Relaxed structures: Ta4C3P

In Ta4C3P, every C atom was replaced by B, Si or Ge. Each began in the structure of Ta4C3P, and the atoms and the lattice relaxed within its symmetry.

Ta4C3P (R-3m), relaxed in optPBE-vdW (VASP):
{"group": "R-3m", "cell": {"a": 3.219, "c": 33.728}, "sites": [["C", "3a", 0, 0, 0], ["C", "6c", 0, 0, 0.2567], ["P", "3b", 0, 0, 0.5], ["Ta", "6c", 0, 0, 0.1114], ["Ta", "6c", 0, 0, 0.3729]]}

Ta4B3P (R-3m), relaxed in PBEsol (our DFT code):
{"group": "R-3m", "cell": {"a": 3.304, "c": 32.648}, "sites": [["B", "3a", 0, 0, 0], ["B", "6c", 0, 0, 0.2546], ["P", "3b", 0, 0, 0.5], ["Ta", "6c", 0, 0, 0.1146], ["Ta", "6c", 0, 0, 0.3718]]}

Ta4B3P (R-3m), relaxed in optPBE-vdW (VASP):
{"group": "R-3m", "cell": {"a": 3.346, "c": 33.064}, "sites": [["B", "3a", 0, 0, 0], ["B", "6c", 0, 0, 0.2545], ["P", "3b", 0, 0, 0.5], ["Ta", "6c", 0, 0, 0.1142], ["Ta", "6c", 0, 0, 0.3716]]}

Ta4B3P (R-3m), relaxed in HSE06 (our DFT code):
{"group": "R-3m", "cell": {"a": 3.318, "c": 32.746}, "sites": [["B", "3a", 0, 0, 0], ["B", "6c", 0, 0, 0.2544], ["P", "3b", 0, 0, 0.5], ["Ta", "6c", 0, 0, 0.1142], ["Ta", "6c", 0, 0, 0.3716]]}

Ta4Si3P (R-3m), unstable to distortion according to a learned potential, relaxed in PBEsol (our DFT code):
{"group": "R-3m", "cell": {"a": 3.589, "c": 35.355}, "sites": [["P", "3b", 0, 0, 0.5], ["Si", "3a", 0, 0, 0], ["Si", "6c", 0, 0, 0.2495], ["Ta", "6c", 0, 0, 0.1298], ["Ta", "6c", 0, 0, 0.3729]]}

Ta4Si3P (R-3m), unstable to distortion according to a learned potential, relaxed in optPBE-vdW (VASP):
{"group": "R-3m", "cell": {"a": 3.641, "c": 35.792}, "sites": [["P", "3b", 0, 0, 0.5], ["Si", "3a", 0, 0, 0], ["Si", "6c", 0, 0, 0.2495], ["Ta", "6c", 0, 0, 0.1296], ["Ta", "6c", 0, 0, 0.3729]]}

Ta4Si3P (R-3m), unstable to distortion according to a learned potential, relaxed in HSE06 (our DFT code):
{"group": "R-3m", "cell": {"a": 3.598, "c": 35.462}, "sites": [["P", "3b", 0, 0, 0.5], ["Si", "3a", 0, 0, 0], ["Si", "6c", 0, 0, 0.2495], ["Ta", "6c", 0, 0, 0.1298], ["Ta", "6c", 0, 0, 0.3727]]}

Ta4Ge3P (R-3m), unstable to distortion according to a learned potential, relaxed in PBEsol (our DFT code):
{"group": "R-3m", "cell": {"a": 3.626, "c": 36.082}, "sites": [["Ge", "3a", 0, 0, 0], ["Ge", "6c", 0, 0, 0.2485], ["P", "3b", 0, 0, 0.5], ["Ta", "6c", 0, 0, 0.1317], ["Ta", "6c", 0, 0, 0.3734]]}

Ta4Ge3P (R-3m), unstable to distortion according to a learned potential, relaxed in optPBE-vdW (VASP):
{"group": "R-3m", "cell": {"a": 3.683, "c": 36.526}, "sites": [["Ge", "3a", 0, 0, 0], ["Ge", "6c", 0, 0, 0.2486], ["P", "3b", 0, 0, 0.5], ["Ta", "6c", 0, 0, 0.1317], ["Ta", "6c", 0, 0, 0.3733]]}

Ta4Ge3P (R-3m), unstable to distortion according to a learned potential, relaxed in HSE06 (our DFT code):
{"group": "R-3m", "cell": {"a": 3.642, "c": 36.116}, "sites": [["Ge", "3a", 0, 0, 0], ["Ge", "6c", 0, 0, 0.2486], ["P", "3b", 0, 0, 0.5], ["Ta", "6c", 0, 0, 0.1317], ["Ta", "6c", 0, 0, 0.3732]]}

Ta4B3P (R-3m), held on the lattice of Ta4C3P, relaxed in r2SCAN (our DFT code):
{"group": "R-3m", "cell": {"a": 3.199, "c": 33.399}, "sites": [["B", "3a", 0, 0, 0], ["B", "6c", 0, 0, 0.2547], ["P", "3b", 0, 0, 0.5], ["Ta", "6c", 0, 0, 0.1147], ["Ta", "6c", 0, 0, 0.3718]]}

Ta4B3P (R-3m), held on the lattice of Ta4C3P, relaxed in PBEsol (our DFT code):
{"group": "R-3m", "cell": {"a": 3.173, "c": 33.423}, "sites": [["B", "3a", 0, 0, 0], ["B", "6c", 0, 0, 0.255], ["P", "3b", 0, 0, 0.5], ["Ta", "6c", 0, 0, 0.1149], ["Ta", "6c", 0, 0, 0.372]]}

Ta4B3P (R-3m), held on the lattice of Ta4C3P, relaxed in optPBE-vdW (VASP):
{"group": "R-3m", "cell": {"a": 3.219, "c": 33.728}, "sites": [["B", "3a", 0, 0, 0], ["B", "6c", 0, 0, 0.2549], ["P", "3b", 0, 0, 0.5], ["Ta", "6c", 0, 0, 0.1145], ["Ta", "6c", 0, 0, 0.3718]]}

Ta4B3P (R-3m), held on the lattice of Ta4C3P, relaxed in HSE06 (our DFT code):
{"group": "R-3m", "cell": {"a": 3.188, "c": 33.326}, "sites": [["B", "3a", 0, 0, 0], ["B", "6c", 0, 0, 0.2548], ["P", "3b", 0, 0, 0.5], ["Ta", "6c", 0, 0, 0.1145], ["Ta", "6c", 0, 0, 0.3717]]}
